Relaxed structures from a DFT study of gaseous isoprene; name: 2-methyl-1,3-butadiene

They can include metastable forms and fragments. An ion may have rearranged or come apart. Learned potentials proposed many of the starting structures.

The neutral form of the molecule with SMILES C=CC(C)=C (5 C and 8 H atoms, singlet), relaxed in ωB97X-D3(BJ):
13
pbc="F F F"
C 1.906 0.613 0.108
C 1.08 -0.392 -0.206
C -0.396 -0.358 -0.107
C -1.049 0.907 0.39
C -1.111 -1.439 -0.454
H 2.99 0.505 0.004
H 1.54 1.575 0.478
H 1.505 -1.334 -0.572
H -2.143 0.803 0.418
H -0.798 1.76 -0.261
H -0.698 1.158 1.405
H -2.203 -1.449 -0.389
H -0.622 -2.35 -0.814

The cation of the molecule with SMILES C=CC(C)=C (5 C and 8 H atoms, charge +1, doublet), relaxed in ωB97X-D3(BJ):
13
pbc="F F F"
C 1.92 0.605 0.11
C 1.05 -0.416 -0.213
C -0.366 -0.312 -0.092
C -1.052 0.925 0.401
C -1.105 -1.444 -0.466
H 3.001 0.473 -0.002
H 1.568 1.571 0.486
H 1.466 -1.36 -0.583
H -2.141 0.79 0.439
H -0.833 1.778 -0.261
H -0.702 1.188 1.412
H -2.199 -1.451 -0.404
H -0.607 -2.349 -0.829

The neutral form of the molecule with SMILES [CH2]C(=C)C=C (5 C and 7 H atoms, doublet), relaxed in ωB97X-D3(BJ):
12
pbc="F F F"
C -0.524 0.411 -1.376
C -0.166 0.508 -0.035
C -0.341 1.69 0.659
C 0.417 -0.643 0.7
C 0.637 -1.862 0.222
H -0.948 1.266 -1.888
H -0.393 -0.499 -1.946
H -0.065 1.775 1.704
H -0.76 2.564 0.175
H 0.677 -0.435 1.736
H 1.068 -2.634 0.849
H 0.399 -2.141 -0.799

The cation of the molecule with SMILES [CH2]C(=C)C=C (5 C and 7 H atoms, charge +1, singlet), relaxed in ωB97X-D3(BJ):
12
pbc="F F F"
C -0.677 0.467 -1.165
C -0.046 0.305 0.127
C -0.61 1.601 -0.145
C 0.628 -0.528 1.009
C 0.881 -1.8 0.603
H -1.624 -0.04 -1.327
H -0.028 0.508 -2.037
H -1.509 1.876 0.403
H 0.085 2.421 -0.309
H 0.933 -0.159 1.982
H 1.404 -2.509 1.238
H 0.564 -2.142 -0.378

The anion of the molecule with SMILES [CH2]C(=C)C=C (5 C and 7 H atoms, charge -1, singlet), relaxed in ωB97X-D3(BJ):
12
pbc="F F F"
C 1.471 -0.053 1.132
C 0.584 -0.013 0.055
C 0.86 -0.17 -1.298
C -0.829 0.217 0.48
C -1.939 0.066 -0.243
H 1.113 0.049 2.151
H 2.529 -0.252 0.987
H 0.097 -0.029 -2.055
H 1.875 -0.353 -1.637
H -0.937 0.537 1.516
H -1.905 -0.265 -1.275
H -2.918 0.267 0.187

The neutral form of the molecule with SMILES [CH]=CC(=C)C (5 C and 7 H atoms, doublet), relaxed in ωB97X-D3(BJ):
12
pbc="F F F"
C 1.945 0.564 0.649
C 1.021 -0.363 0.611
C -0.299 -0.235 -0.038
C -1.157 -1.254 -0.008
C -0.607 1.071 -0.715
H 2.941 0.685 1.05
H 1.224 -1.323 1.097
H -0.909 -2.187 0.487
H -2.132 -1.185 -0.478
H 0.127 1.277 -1.498
H -0.551 1.894 0.002
H -1.603 1.057 -1.16

The anion of the molecule with SMILES [CH]=CC(=C)C (5 C and 7 H atoms, charge -1, singlet), relaxed in ωB97X-D3(BJ):
12
pbc="F F F"
C 1.959 0.726 0.589
C 1.065 -0.294 0.602
C -0.265 -0.221 -0.028
C -1.14 -1.243 -0.004
C -0.629 1.066 -0.722
H 2.868 0.394 1.134
H 1.243 -1.274 1.082
H -0.889 -2.178 0.493
H -2.118 -1.173 -0.475
H 0.104 1.286 -1.501
H -0.563 1.898 -0.017
H -1.635 1.013 -1.153
